Relaxed structures from a DFT study of interstitial H in amorphous In-Zn oxide (In:Zn = 1:1)

They can include metastable forms and reference structures, such as a clean host or a free molecule. Learned potentials proposed many of the starting structures, and made any amorphous part.

A periodic cell (HIn36O90Zn36, charge +1), relaxed in HSE06:
163
Lattice="12.7836 0 0 0 12.7836 0 0 0 12.7836" pbc="T T T"
O 8.175 5.288 0.199
O 5.338 6.95 0.182
O 2.175 3.755 0.298
In 10.315 5.604 0.347
Zn 1.008 2.254 0.545
In 7.5 7.273 0.452
O 10.772 1.061 0.607
Zn 5.971 2.481 0.552
O 9.683 7.724 0.556
In 4.076 12.567 0.619
Zn 8.752 0.977 0.657
Zn 1.557 10.298 0.716
Zn 5.615 9.785 0.85
O 12.16 6.344 0.887
O 2.479 6.683 0.981
O 10.808 10.391 1.028
O 7.874 2.663 1.073
In 11.674 8.363 1.182
Zn 10.776 2.912 1.301
In 1.069 5.149 1.454
In 11.938 12.363 1.525
O 5.401 4.059 1.627
O 7.234 9.04 1.634
In 8.83 10.315 1.621
O 12.579 3.426 1.696
O 4.175 8.852 1.859
O 2.69 11.431 1.874
O 8.646 12.38 1.928
O 0.761 0.894 2.023
O 5.479 11.603 1.997
O 3.809 1.264 2.146
Zn 4.998 6.964 2.145
O 0.652 9.222 2.127
In 7.741 4.484 2.165
O 9.98 4.46 2.238
O 6.968 6.513 2.545
In 2.307 7.912 2.693
In 3.929 3.256 2.85
O 2.034 3.863 3.169
In 4.199 10.42 3.244
In 2.321 0.218 3.274
O 0.884 6.406 3.299
In 5.693 0.453 3.371
O 11.531 11.706 3.431
In 0.235 2.468 3.522
O 11.095 8.373 3.506
Zn 7.127 8.211 3.558
Zn 12.327 9.957 3.693
O 3.917 6.772 3.789
O 8.77 10.233 3.778
In 9.486 12.361 3.769
O 10.93 1.827 3.871
O 5.407 2.374 4.035
O 8.17 4.017 4.155
In 10.237 3.8 4.331
In 11.87 6.672 4.357
O 2.844 9.241 4.393
O 5.726 9.393 4.393
O 4.039 12.253 4.383
O 7.327 12.656 4.509
O 1.308 1.173 4.802
O 12.455 4.119 4.84
Zn 9.74 8.902 4.848
Zn 7.104 10.691 4.83
In 1.539 5.172 4.886
Zn 6.691 3.236 5.147
Zn 4.426 5.62 5.243
Zn 8.096 5.825 5.164
O 10.188 5.826 5.186
O 8.071 7.843 5.327
Zn 4.384 8.232 5.27
O 6.213 5.151 5.469
O 12.75 9.925 5.643
O 3.163 4.283 5.663
Zn 1.892 10.209 5.707
Zn 11.014 1.183 5.762
O 9.8 12.428 5.776
O 0.369 6.663 5.989
Zn 4.101 12.643 6.298
O 10.409 2.938 6.407
Zn 11.274 11.114 6.362
In 7.869 0.101 6.651
O 7.262 2.217 6.703
O 7.445 10.759 6.737
O 2.349 11.785 6.67
Zn 12.134 3.793 6.848
O 10.195 9.482 6.765
In 1.316 0.844 6.928
O 4.711 7.102 6.864
Zn 0.397 8.366 6.9
O 12.089 0.087 7.05
O 8.302 4.996 7.148
Zn 10.032 5.984 7.186
O 5.787 12.746 7.194
In 8.096 8.878 7.271
O 3.476 1.505 7.356
O 0.89 2.859 7.533
In 6.25 5.547 7.498
O 2.248 8.977 7.45
In 2.897 3.636 7.641
Zn 5.576 1.898 7.693
In 8.846 3.035 7.82
O 5.037 3.903 8.021
O 2.279 5.64 8.02
O 9.158 0.918 8.238
O 11.484 5.114 8.176
O 9.182 7.367 8.3
Zn 2.317 10.769 8.337
Zn 6.041 11.147 8.346
In 3.27 7.422 8.427
Zn 11.152 0.653 8.639
Zn 10.626 8.708 8.619
O 12.44 8.044 8.73
In 0.476 6.023 8.948
O 6.72 9.243 8.854
O 4.092 11.381 9.076
O 1.47 0.579 9.152
In 3.53 0.769 9.496
O 6.548 5.93 9.474
O 11.46 2.269 9.646
O 5.403 1.65 9.69
Zn 0.717 2.47 9.663
O 8.884 3.939 9.726
Zn 8.51 6.023 9.703
O 2.912 2.972 9.801
O 1.104 10.673 9.826
O 7.261 11.91 9.853
Zn 8.943 0.143 10.012
Zn 6.106 7.703 10.046
In 4.934 3.785 10.091
O 4.247 8.232 10.135
In 11.022 4.269 10.182
O 9.802 9.616 10.188
O 0.385 4.449 10.345
O 1.798 7.13 10.269
O 10.863 12.473 10.494
In 0.71 8.822 10.566
In 7.599 10.003 10.676
Zn 6.459 0.586 10.94
O 10.165 6.105 10.896
In 3.886 10.317 10.86
In 1.036 12.407 11.007
Zn 2.151 4.236 11.244
O 3.854 5.273 11.211
O 7.692 7.97 11.26
Zn 9.941 7.974 11.322
O 8.329 1.267 11.503
Zn 11.285 1.476 11.508
O 3.13 12.334 11.521
O 0.494 1.536 11.619
In 8.287 3.431 11.741
O 6.19 3.678 11.694
In 10.926 10.738 11.67
O 11.88 8.819 11.819
O 5.689 10.312 11.827
In 3.31 7.256 11.923
O 2.424 9.301 12.03
O 10.42 3.595 12.166
O 8.639 10.963 12.287
H 8.199 11.817 12.336
O 5.63 0.8 12.632
O 0.124 11.458 12.631
Zn 5.122 5.041 12.721

A periodic cell (HIn36O90Zn36, charge +1), relaxed in r2SCAN:
163
Lattice="12.7836 0 0 0 12.7836 0 0 0 12.7836" pbc="T T T"
O 8.198 5.263 0.202
O 5.354 7.066 0.215
O 2.175 3.735 0.298
In 10.368 5.558 0.375
Zn 8.668 0.807 0.489
Zn 5.954 2.453 0.518
In 7.597 7.251 0.473
O 10.72 1.005 0.588
Zn 0.993 2.244 0.551
O 9.716 7.684 0.555
In 4.025 12.624 0.643
Zn 5.442 9.219 0.673
Zn 1.504 10.32 0.768
O 12.192 6.368 0.902
O 7.857 2.598 1.034
O 2.519 6.627 1.034
O 10.777 10.421 1.163
Zn 10.711 2.821 1.332
In 11.63 8.384 1.275
In 1.059 5.13 1.473
In 8.668 10.454 1.468
O 5.408 4.094 1.616
O 7.166 9.04 1.571
In 11.912 12.354 1.577
O 12.533 3.41 1.672
O 4.117 8.775 1.937
O 2.681 11.434 1.888
O 0.752 0.889 2.03
O 5.489 11.682 1.97
O 8.505 12.473 1.982
O 3.772 1.331 2.13
In 7.717 4.416 2.156
O 9.964 4.411 2.234
Zn 5.004 6.847 2.241
O 0.636 9.244 2.183
O 6.981 6.503 2.56
In 2.28 7.91 2.729
In 3.93 3.301 2.883
O 2.006 3.884 3.163
In 4.259 10.449 3.189
In 2.331 0.234 3.301
In 5.762 0.484 3.332
O 0.864 6.42 3.341
In 0.22 2.483 3.517
Zn 7.149 8.268 3.509
O 11.105 8.369 3.541
O 11.542 11.738 3.533
Zn 12.312 9.975 3.731
O 8.695 10.21 3.707
O 3.879 6.733 3.842
In 9.454 12.329 3.773
O 10.924 1.819 3.86
O 5.436 2.398 4.024
O 8.149 4.006 4.161
In 10.219 3.791 4.344
In 11.866 6.664 4.432
O 2.877 9.269 4.387
O 5.728 9.391 4.38
O 4.071 12.285 4.374
O 7.33 12.661 4.561
O 1.313 1.218 4.817
O 12.441 4.148 4.848
Zn 9.701 8.921 4.796
Zn 7.078 10.705 4.833
In 1.56 5.177 4.907
Zn 8.069 5.842 5.108
Zn 6.683 3.245 5.188
O 10.151 5.822 5.195
Zn 4.415 5.636 5.326
O 8.052 7.84 5.298
Zn 4.385 8.259 5.284
O 6.209 5.164 5.469
O 3.19 4.23 5.639
Zn 1.908 10.259 5.644
Zn 11.022 1.156 5.74
O 12.772 9.936 5.672
O 9.8 12.402 5.794
O 0.387 6.65 6.075
Zn 11.266 11.107 6.345
Zn 4.139 12.674 6.275
O 10.41 2.909 6.411
O 2.37 11.813 6.63
In 7.875 0.09 6.689
O 7.272 2.216 6.717
O 10.184 9.461 6.713
O 7.415 10.744 6.741
Zn 12.121 3.782 6.845
In 1.319 0.864 6.93
O 4.752 7.143 6.885
Zn 0.456 8.401 6.896
O 12.099 0.08 7.041
O 8.3 4.969 7.129
Zn 9.996 5.969 7.187
In 8.072 8.858 7.245
O 5.788 12.755 7.226
O 3.48 1.509 7.369
O 2.306 8.995 7.423
O 0.89 2.89 7.546
In 6.293 5.577 7.513
In 2.92 3.635 7.643
Zn 5.586 1.911 7.696
In 8.858 3.02 7.855
O 5.061 3.925 8.003
O 2.351 5.659 8.004
O 11.475 5.129 8.155
O 9.165 0.895 8.274
O 9.157 7.353 8.303
Zn 2.39 10.789 8.261
Zn 6.037 11.143 8.377
In 3.313 7.459 8.463
Zn 10.643 8.676 8.53
Zn 11.162 0.662 8.622
O 12.468 8.08 8.723
In 0.502 6.029 8.865
O 6.753 9.259 8.894
O 4.124 11.426 9.091
O 1.445 0.582 9.15
In 3.527 0.801 9.534
O 6.52 5.958 9.521
O 11.443 2.294 9.615
O 5.419 1.699 9.683
Zn 0.701 2.494 9.655
O 8.873 3.997 9.733
O 2.925 2.991 9.813
Zn 8.497 6.072 9.764
O 7.266 11.904 9.841
O 1.416 10.62 9.927
Zn 9.004 0.073 10.057
In 4.963 3.843 10.083
Zn 6.108 7.761 10.076
O 9.921 9.579 10.119
In 11.032 4.298 10.17
O 1.804 7.153 10.244
O 4.249 8.316 10.212
O 0.409 4.477 10.313
O 10.971 12.479 10.473
In 0.659 8.818 10.587
In 7.843 10.019 10.617
In 3.629 10.371 10.829
Zn 6.524 0.648 10.867
O 10.182 6.118 10.912
In 0.943 12.438 10.994
O 3.853 5.304 11.24
Zn 2.148 4.223 11.252
O 7.69 7.998 11.275
Zn 10.068 7.981 11.328
O 8.355 1.327 11.408
Zn 11.255 1.533 11.511
O 3.073 12.398 11.539
O 0.467 1.591 11.606
In 8.295 3.445 11.743
O 6.176 3.711 11.723
In 10.849 10.781 11.765
In 3.236 7.242 11.94
O 11.875 8.856 11.889
O 5.556 10.382 11.915
O 10.455 3.567 12.16
O 2.392 9.261 12.152
O 8.741 11.037 12.21
H 5.9 11.237 12.228
O 5.638 0.75 12.561
O 0.106 11.464 12.645
Zn 5.129 5.101 12.734

A periodic cell (HIn36O90Zn36, charge +1), relaxed in HSE06:
163
Lattice="12.7836 0 0 0 12.7836 0 0 0 12.7836" pbc="T T T"
O 8.194 5.274 0.196
O 5.355 7.073 0.214
O 2.168 3.74 0.316
In 10.366 5.563 0.364
Zn 8.682 0.835 0.511
Zn 5.983 2.47 0.505
In 7.609 7.26 0.468
O 9.726 7.675 0.546
O 10.729 1.019 0.591
Zn 0.988 2.243 0.566
Zn 5.446 9.194 0.672
In 4.031 12.62 0.655
Zn 1.504 10.318 0.768
O 12.184 6.364 0.896
O 7.875 2.624 1.031
O 2.505 6.635 1.023
O 10.783 10.403 1.152
Zn 10.734 2.841 1.332
In 11.638 8.377 1.261
In 8.684 10.442 1.439
In 1.057 5.139 1.471
O 5.411 4.105 1.592
O 7.183 9.046 1.552
In 11.892 12.358 1.578
O 12.55 3.422 1.691
O 4.117 8.776 1.947
O 2.677 11.438 1.894
O 0.728 0.881 2.044
O 5.468 11.706 2.003
O 8.552 12.443 1.97
O 3.729 1.324 2.12
In 7.743 4.436 2.148
O 9.969 4.433 2.229
Zn 5.018 6.849 2.248
O 0.639 9.226 2.174
O 6.994 6.516 2.549
In 2.288 7.903 2.723
In 3.926 3.292 2.804
O 2.031 3.883 3.172
In 4.246 10.448 3.188
In 2.315 0.235 3.293
O 0.87 6.413 3.324
In 5.721 0.478 3.372
In 0.233 2.493 3.526
Zn 7.174 8.292 3.501
O 11.109 8.357 3.54
O 11.509 11.722 3.514
Zn 12.313 9.965 3.72
O 8.672 10.174 3.701
O 3.883 6.728 3.844
In 9.422 12.257 3.778
O 10.953 1.872 3.856
O 5.427 2.41 3.976
O 8.158 4.024 4.15
In 10.226 3.809 4.338
In 11.88 6.665 4.418
O 2.872 9.271 4.38
O 5.721 9.391 4.368
O 4.041 12.283 4.381
O 7.31 12.647 4.555
O 1.306 1.205 4.814
Zn 9.707 8.904 4.8
O 12.46 4.153 4.855
In 1.56 5.178 4.888
Zn 7.06 10.694 4.851
Zn 8.068 5.839 5.133
Zn 6.683 3.243 5.155
O 10.173 5.823 5.185
Zn 4.413 5.629 5.336
O 8.055 7.841 5.313
Zn 4.384 8.25 5.266
O 6.205 5.15 5.493
Zn 11.005 1.17 5.713
O 3.157 4.268 5.69
O 12.777 9.938 5.662
Zn 1.912 10.252 5.656
O 9.786 12.421 5.774
O 0.402 6.665 6.034
Zn 11.277 11.125 6.335
Zn 4.117 12.673 6.289
O 10.408 2.924 6.411
O 2.352 11.814 6.649
In 7.864 0.097 6.675
O 7.255 2.219 6.709
O 10.192 9.482 6.71
O 7.435 10.752 6.746
Zn 12.129 3.787 6.848
In 1.307 0.863 6.929
O 4.735 7.131 6.884
Zn 0.464 8.389 6.893
O 12.085 0.1 7.032
O 8.301 4.977 7.143
Zn 10.017 5.959 7.178
In 8.095 8.869 7.245
O 5.784 12.749 7.219
O 3.47 1.514 7.378
O 2.305 8.992 7.435
In 6.278 5.556 7.523
O 0.89 2.873 7.556
Zn 5.575 1.905 7.705
In 2.9 3.642 7.663
In 8.848 3.021 7.833
O 5.043 3.925 8.041
O 2.334 5.662 8.059
O 11.497 5.132 8.167
O 9.144 0.902 8.262
O 9.188 7.365 8.275
Zn 2.381 10.784 8.276
Zn 6.048 11.153 8.392
In 3.308 7.453 8.455
Zn 10.664 8.684 8.521
Zn 11.143 0.666 8.621
O 12.487 8.074 8.73
In 0.499 6.03 8.921
O 6.788 9.272 8.888
O 4.116 11.417 9.103
O 1.445 0.561 9.161
In 3.513 0.78 9.517
O 6.557 6.003 9.488
O 11.449 2.287 9.63
O 5.388 1.672 9.692
Zn 0.7 2.48 9.664
O 8.89 3.974 9.718
Zn 8.521 6.055 9.711
O 2.906 2.976 9.822
O 1.412 10.618 9.948
O 7.259 11.899 9.868
Zn 8.984 0.095 10.059
In 4.921 3.792 10.104
Zn 6.117 7.784 10.067
O 9.939 9.57 10.118
In 11.032 4.284 10.17
O 4.238 8.304 10.194
O 0.396 4.471 10.336
O 1.79 7.152 10.283
O 10.941 12.471 10.47
In 0.667 8.82 10.596
In 7.879 10.021 10.602
In 3.627 10.363 10.834
Zn 6.511 0.647 10.891
O 10.18 6.109 10.896
In 0.977 12.434 11.02
O 3.858 5.294 11.239
Zn 2.144 4.222 11.268
O 7.672 8.04 11.297
Zn 10.077 7.971 11.325
O 8.339 1.34 11.419
Zn 11.269 1.503 11.509
O 0.477 1.573 11.618
O 3.083 12.385 11.555
In 8.308 3.453 11.733
O 6.194 3.712 11.69
In 10.859 10.777 11.758
In 3.231 7.234 11.937
O 11.885 8.863 11.884
O 5.511 10.383 11.936
O 10.449 3.588 12.162
O 2.404 9.258 12.15
O 8.765 11.021 12.196
H 5.881 11.229 12.223
O 5.627 0.763 12.584
O 0.096 11.473 12.648
Zn 5.176 5.119 12.701

A periodic cell (HIn36O90Zn36, charge -1), relaxed in r2SCAN:
163
Lattice="12.7836 0 0 0 12.7836 0 0 0 12.7836" pbc="T T T"
O 8.156 5.246 0.182
O 5.311 6.918 0.204
O 2.134 3.731 0.253
In 10.326 5.552 0.333
Zn 8.636 0.663 0.39
O 10.705 0.965 0.536
Zn 0.967 2.233 0.49
Zn 5.985 2.435 0.539
In 7.496 7.235 0.501
In 4.193 12.454 0.523
O 9.663 7.645 0.552
Zn 1.538 10.297 0.718
O 12.196 6.32 0.759
Zn 5.558 9.665 0.815
O 7.909 2.562 1.002
O 2.49 6.615 1.019
O 10.777 10.414 1.107
In 11.649 8.343 1.169
Zn 10.672 2.784 1.271
In 1.019 5.114 1.445
In 8.703 10.44 1.527
In 11.931 12.327 1.5
O 5.414 4.018 1.612
O 12.506 3.364 1.652
O 7.195 9.025 1.655
O 2.746 11.403 1.808
O 4.154 8.792 1.871
O 0.777 0.866 1.961
O 5.539 11.542 1.986
O 8.483 12.477 2.005
O 3.884 1.24 2.053
In 7.719 4.386 2.13
O 0.661 9.246 2.128
O 9.954 4.384 2.183
Zn 4.948 6.899 2.161
O 6.935 6.459 2.552
In 2.254 7.892 2.698
In 3.919 3.223 2.843
O 2.007 3.856 3.108
In 2.374 0.207 3.188
In 4.212 10.398 3.227
In 5.77 0.438 3.293
O 0.784 6.422 3.332
O 11.102 8.356 3.268
In 0.221 2.414 3.477
O 11.574 11.753 3.458
Zn 7.076 8.163 3.559
Zn 12.244 9.959 3.661
In 9.509 12.397 3.747
O 10.898 1.768 3.825
O 3.869 6.739 3.802
O 8.799 10.23 3.759
O 5.395 2.342 4.038
O 8.149 3.965 4.134
In 10.247 3.77 4.277
O 4.071 12.253 4.337
O 2.829 9.229 4.386
O 5.702 9.36 4.391
In 11.818 6.855 4.529
O 7.318 12.632 4.533
O 1.367 1.161 4.742
Zn 9.701 8.792 4.691
O 12.468 4.012 4.845
Zn 7.115 10.655 4.774
In 1.496 5.147 4.856
Zn 6.671 3.219 5.145
O 10.17 5.72 5.122
Zn 8.089 5.803 5.12
Zn 4.402 5.59 5.242
O 8.036 7.824 5.303
Zn 4.351 8.222 5.284
O 6.2 5.14 5.441
O 3.147 4.229 5.607
O 12.703 9.925 5.635
Zn 1.835 10.222 5.637
Zn 11.01 1.176 5.741
H 10.79 8.101 5.786
O 9.794 12.434 5.763
O 0.424 6.61 6.094
Zn 4.132 12.641 6.24
O 10.393 2.913 6.378
Zn 11.247 11.135 6.426
O 2.367 11.772 6.605
In 7.863 0.062 6.657
O 7.26 2.211 6.688
O 7.33 10.734 6.688
Zn 12.111 3.764 6.831
In 1.336 0.845 6.876
O 4.702 7.096 6.858
Zn 0.358 8.396 6.91
O 12.115 0.115 7.005
O 8.303 5.012 7.138
Zn 10.031 6.044 7.105
O 5.77 12.759 7.199
O 3.47 1.491 7.324
In 8.19 8.982 7.342
O 10.114 9.919 7.328
O 2.25 8.954 7.398
O 0.884 2.858 7.516
In 6.258 5.588 7.478
In 2.905 3.616 7.61
Zn 5.578 1.899 7.673
In 8.847 3.022 7.806
O 5.051 3.912 7.986
O 2.336 5.611 8.027
O 11.456 5.118 8.122
O 9.164 0.896 8.218
Zn 2.371 10.743 8.249
O 9.225 7.379 8.286
Zn 6.022 11.117 8.335
In 3.274 7.422 8.446
Zn 11.154 0.642 8.593
O 12.454 8.057 8.754
Zn 10.655 8.767 8.764
In 0.479 6.021 8.854
O 6.764 9.298 8.93
O 4.109 11.38 9.035
O 1.44 0.546 9.106
In 3.519 0.747 9.497
O 6.551 5.974 9.472
O 11.437 2.278 9.58
Zn 0.698 2.457 9.622
Zn 8.525 5.997 9.609
O 5.397 1.664 9.661
O 8.866 3.952 9.697
O 2.896 2.951 9.78
O 7.247 11.936 9.775
O 1.378 10.588 9.89
Zn 8.991 0.038 9.981
Zn 6.142 7.767 10.046
In 4.928 3.785 10.066
In 11.016 4.284 10.141
O 4.252 8.246 10.152
O 0.384 4.448 10.281
O 1.803 7.103 10.253
O 9.72 9.589 10.287
O 10.947 12.449 10.428
In 0.686 8.784 10.621
In 7.56 10.144 10.846
In 3.737 10.316 10.817
Zn 6.509 0.603 10.861
O 10.123 6.105 10.871
In 0.967 12.392 10.959
Zn 2.122 4.236 11.206
O 3.84 5.253 11.208
O 8.373 1.311 11.341
Zn 9.835 7.958 11.347
O 7.59 8.074 11.368
Zn 11.231 1.489 11.459
O 3.094 12.385 11.478
O 0.448 1.545 11.561
In 8.289 3.411 11.722
O 6.173 3.66 11.685
In 10.778 10.76 11.737
O 11.836 8.837 11.834
In 3.305 7.228 11.943
O 5.514 10.46 11.898
O 10.446 3.556 12.122
O 2.395 9.228 12.097
O 8.683 11.187 12.3
O 5.722 0.764 12.576
O 0.124 11.427 12.602
Zn 5.125 5.012 12.712

A periodic cell (HIn36O90Zn36, charge -1), relaxed in HSE06:
163
Lattice="12.7836 0 0 0 12.7836 0 0 0 12.7836" pbc="T T T"
O 8.152 5.253 0.177
O 5.311 6.933 0.186
O 2.127 3.739 0.271
In 10.322 5.557 0.324
Zn 8.664 0.702 0.419
O 10.72 0.981 0.542
Zn 0.963 2.237 0.507
Zn 6.01 2.453 0.515
In 7.499 7.243 0.488
O 9.67 7.636 0.547
In 4.135 12.498 0.558
Zn 1.538 10.292 0.711
O 12.187 6.313 0.762
Zn 5.571 9.698 0.828
O 7.914 2.583 0.999
O 2.485 6.632 1.006
O 10.791 10.4 1.096
In 11.657 8.333 1.161
Zn 10.698 2.809 1.269
In 1.021 5.126 1.445
In 8.732 10.427 1.501
In 11.919 12.332 1.499
O 5.41 4.026 1.586
O 7.216 9.036 1.635
O 12.523 3.381 1.671
O 2.718 11.414 1.832
O 4.153 8.811 1.869
O 0.755 0.867 1.983
O 5.493 11.572 1.989
O 8.53 12.449 1.995
O 3.825 1.239 2.076
In 7.737 4.404 2.12
Zn 4.953 6.917 2.145
O 0.671 9.226 2.117
O 9.956 4.399 2.179
O 6.938 6.473 2.527
In 2.263 7.886 2.695
In 3.918 3.224 2.784
O 2.029 3.854 3.119
In 2.341 0.206 3.211
In 4.191 10.402 3.225
In 5.723 0.428 3.332
O 0.798 6.413 3.315
O 11.115 8.341 3.259
O 11.553 11.739 3.44
In 0.225 2.427 3.488
Zn 7.094 8.178 3.541
Zn 12.254 9.95 3.651
O 10.919 1.809 3.824
O 3.88 6.744 3.795
O 8.791 10.206 3.75
In 9.491 12.329 3.753
O 5.396 2.354 3.989
O 8.153 3.984 4.12
In 10.248 3.781 4.272
O 4.041 12.248 4.349
O 2.829 9.233 4.382
O 5.699 9.367 4.369
In 11.832 6.847 4.511
O 7.296 12.619 4.523
Zn 9.707 8.758 4.677
O 1.342 1.153 4.755
In 1.495 5.144 4.842
Zn 7.113 10.642 4.787
O 12.481 4.017 4.851
Zn 6.672 3.218 5.118
O 10.187 5.719 5.112
Zn 8.09 5.801 5.141
Zn 4.399 5.594 5.248
O 8.038 7.824 5.297
Zn 4.361 8.218 5.262
O 6.194 5.128 5.46
O 3.124 4.267 5.649
O 12.711 9.926 5.626
Zn 10.998 1.185 5.72
Zn 1.844 10.205 5.665
O 9.779 12.45 5.749
H 10.83 8.089 5.787
O 0.441 6.618 6.048
Zn 4.107 12.633 6.263
O 10.391 2.922 6.381
Zn 11.261 11.143 6.429
In 7.852 0.069 6.642
O 2.347 11.772 6.631
O 7.243 2.212 6.681
O 7.353 10.741 6.692
Zn 12.117 3.768 6.834
In 1.323 0.844 6.888
O 4.688 7.089 6.851
Zn 0.354 8.375 6.905
O 12.1 0.132 7.007
O 8.305 5.014 7.142
Zn 10.055 6.04 7.098
O 5.767 12.749 7.194
O 3.461 1.495 7.334
In 8.213 8.996 7.348
O 10.128 9.919 7.317
O 2.241 8.954 7.415
O 0.887 2.847 7.527
In 6.246 5.566 7.483
In 2.889 3.624 7.626
Zn 5.567 1.891 7.683
In 8.838 3.023 7.786
O 5.034 3.91 8.017
O 11.479 5.121 8.134
O 2.319 5.615 8.074
O 9.14 0.902 8.213
O 9.243 7.387 8.261
Zn 2.345 10.74 8.282
In 3.268 7.419 8.433
Zn 6.037 11.125 8.35
Zn 11.129 0.645 8.598
O 12.469 8.037 8.759
Zn 10.672 8.764 8.751
In 0.479 6.019 8.913
O 6.792 9.307 8.926
O 1.447 0.537 9.121
O 4.095 11.368 9.052
O 6.577 6.005 9.437
In 3.508 0.732 9.486
O 11.446 2.272 9.597
Zn 0.701 2.449 9.634
Zn 8.541 5.991 9.574
O 5.368 1.639 9.67
O 8.88 3.933 9.681
O 2.881 2.943 9.789
O 7.239 11.931 9.802
O 1.29 10.602 9.88
Zn 8.966 0.061 9.993
Zn 6.151 7.779 10.035
In 4.894 3.744 10.082
In 11.014 4.271 10.14
O 4.248 8.234 10.129
O 0.372 4.444 10.308
O 1.796 7.108 10.289
O 9.747 9.573 10.285
O 10.913 12.447 10.435
In 0.694 8.791 10.621
In 7.588 10.132 10.84
In 3.791 10.306 10.832
Zn 6.485 0.586 10.893
O 10.128 6.091 10.86
In 0.989 12.382 10.977
Zn 2.122 4.237 11.222
O 3.845 5.245 11.205
Zn 9.835 7.944 11.345
O 8.339 1.318 11.364
O 7.606 8.069 11.362
Zn 11.253 1.461 11.459
O 3.099 12.351 11.493
O 0.466 1.525 11.576
In 8.299 3.419 11.71
O 6.191 3.668 11.652
In 10.789 10.748 11.728
O 11.86 8.843 11.841
In 3.305 7.227 11.933
O 5.565 10.411 11.875
O 10.436 3.571 12.123
O 2.421 9.248 12.074
O 8.709 11.154 12.287
O 5.648 0.79 12.581
O 0.12 11.441 12.614
Zn 5.163 5.032 12.682

A periodic cell (HIn36O90Zn36, charge -1), relaxed in r2SCAN:
163
Lattice="12.7836 0 0 0 12.7836 0 0 0 12.7836" pbc="T T T"
O 8.163 5.254 0.195
O 5.357 7.06 0.188
O 2.168 3.728 0.326
Zn 8.609 0.774 0.438
In 10.364 5.52 0.398
O 10.708 0.941 0.537
Zn 0.985 2.233 0.536
Zn 5.854 2.483 0.519
In 7.593 7.242 0.513
In 4.349 12.286 0.488
O 9.715 7.628 0.573
Zn 5.464 9.255 0.612
O 12.232 6.368 0.765
Zn 1.534 10.317 0.754
O 7.766 2.563 1.011
O 2.549 6.608 1.016
O 10.732 10.411 1.142
Zn 10.72 2.724 1.304
In 11.621 8.379 1.251
In 1.046 5.137 1.505
In 8.61 10.508 1.507
In 11.91 12.314 1.538
O 5.37 4.136 1.597
O 7.165 9.031 1.607
O 12.523 3.372 1.689
O 2.814 11.382 1.795
O 4.166 8.76 1.937
O 0.771 0.845 1.98
O 3.925 1.262 2.038
O 8.518 12.532 1.997
O 9.852 4.238 2.116
O 5.66 11.627 2.083
In 7.673 4.371 2.156
Zn 5.01 6.84 2.198
O 0.639 9.252 2.163
O 6.984 6.485 2.56
In 2.327 7.921 2.707
In 3.894 3.246 2.794
H 11.289 5.542 3.044
In 2.422 0.214 3.151
O 1.993 3.839 3.169
In 4.324 10.424 3.205
In 5.766 0.527 3.323
O 0.99 6.441 3.327
In 0.237 2.403 3.524
Zn 7.126 8.231 3.536
O 11.082 8.487 3.53
O 11.555 11.777 3.507
Zn 12.32 10.011 3.721
O 8.713 10.288 3.725
O 3.964 6.754 3.842
In 9.484 12.416 3.771
O 10.892 1.831 3.857
O 5.433 2.456 4.005
O 8.189 4.037 4.171
In 10.301 3.902 4.275
In 11.785 6.676 4.282
O 4.087 12.28 4.349
O 2.902 9.269 4.382
O 5.754 9.382 4.429
O 7.338 12.715 4.571
O 1.394 1.124 4.744
Zn 9.691 8.972 4.814
Zn 7.095 10.741 4.81
In 1.477 5.171 4.924
O 12.506 3.954 4.95
Zn 6.714 3.262 5.169
Zn 4.423 5.544 5.232
Zn 8.102 5.844 5.189
O 10.112 5.833 5.337
O 8.056 7.872 5.317
Zn 4.4 8.216 5.28
O 6.224 5.175 5.492
Zn 1.901 10.228 5.638
O 3.131 4.256 5.658
O 12.759 9.961 5.67
Zn 10.968 1.216 5.757
O 9.796 12.421 5.799
O 0.256 6.667 5.982
Zn 4.115 12.66 6.248
Zn 11.262 11.133 6.335
O 10.357 2.945 6.414
O 2.365 11.788 6.624
In 7.855 0.103 6.686
O 7.234 2.233 6.722
O 10.172 9.506 6.75
O 7.395 10.757 6.736
In 1.325 0.852 6.881
Zn 12.085 3.75 6.898
O 4.724 7.139 6.909
Zn 0.376 8.37 6.864
O 12.095 0.112 7.007
Zn 10.002 6.004 7.245
O 5.762 12.757 7.201
O 8.248 5.015 7.266
In 8.062 8.886 7.277
O 3.463 1.51 7.351
O 2.236 8.966 7.404
In 6.22 5.607 7.535
O 0.873 2.852 7.568
In 2.873 3.639 7.648
Zn 5.537 1.913 7.669
In 8.822 3.034 7.853
O 5.005 3.942 8.011
O 2.256 5.663 7.975
O 9.159 0.905 8.246
O 11.457 5.108 8.204
O 9.148 7.39 8.336
Zn 2.346 10.762 8.254
Zn 6.002 11.133 8.345
In 3.257 7.444 8.446
Zn 11.164 0.659 8.6
Zn 10.608 8.733 8.585
O 12.422 8.083 8.727
In 0.452 6.032 8.923
O 6.729 9.283 8.922
O 4.099 11.38 9.041
O 1.427 0.552 9.125
In 3.51 0.752 9.533
O 6.51 5.983 9.543
O 11.437 2.28 9.602
O 5.395 1.679 9.653
Zn 0.699 2.463 9.652
Zn 8.483 5.982 9.681
O 2.886 2.969 9.816
O 8.858 3.944 9.757
O 7.254 11.932 9.782
O 1.369 10.605 9.906
Zn 8.997 0.079 10.02
In 4.913 3.793 10.085
Zn 6.107 7.777 10.103
In 11.011 4.274 10.197
O 1.764 7.145 10.241
O 4.219 8.268 10.183
O 9.809 9.606 10.155
O 0.39 4.455 10.345
O 10.947 12.457 10.435
In 0.625 8.817 10.61
In 7.708 10.111 10.719
In 3.641 10.335 10.817
Zn 6.509 0.614 10.851
O 10.12 6.106 10.896
In 0.97 12.42 10.996
O 3.82 5.289 11.215
Zn 2.124 4.21 11.276
Zn 9.96 7.968 11.321
O 8.361 1.328 11.369
O 7.617 8.112 11.369
Zn 11.239 1.496 11.478
O 3.074 12.411 11.478
O 0.45 1.572 11.595
O 6.152 3.721 11.697
In 8.266 3.429 11.768
In 10.792 10.778 11.754
In 3.219 7.235 11.923
O 11.799 8.849 11.861
O 2.314 9.222 12.111
O 5.295 10.557 12.064
O 10.447 3.543 12.152
O 8.701 11.134 12.248
O 5.662 0.823 12.515
O 0.101 11.427 12.621
Zn 5.148 5.128 12.683
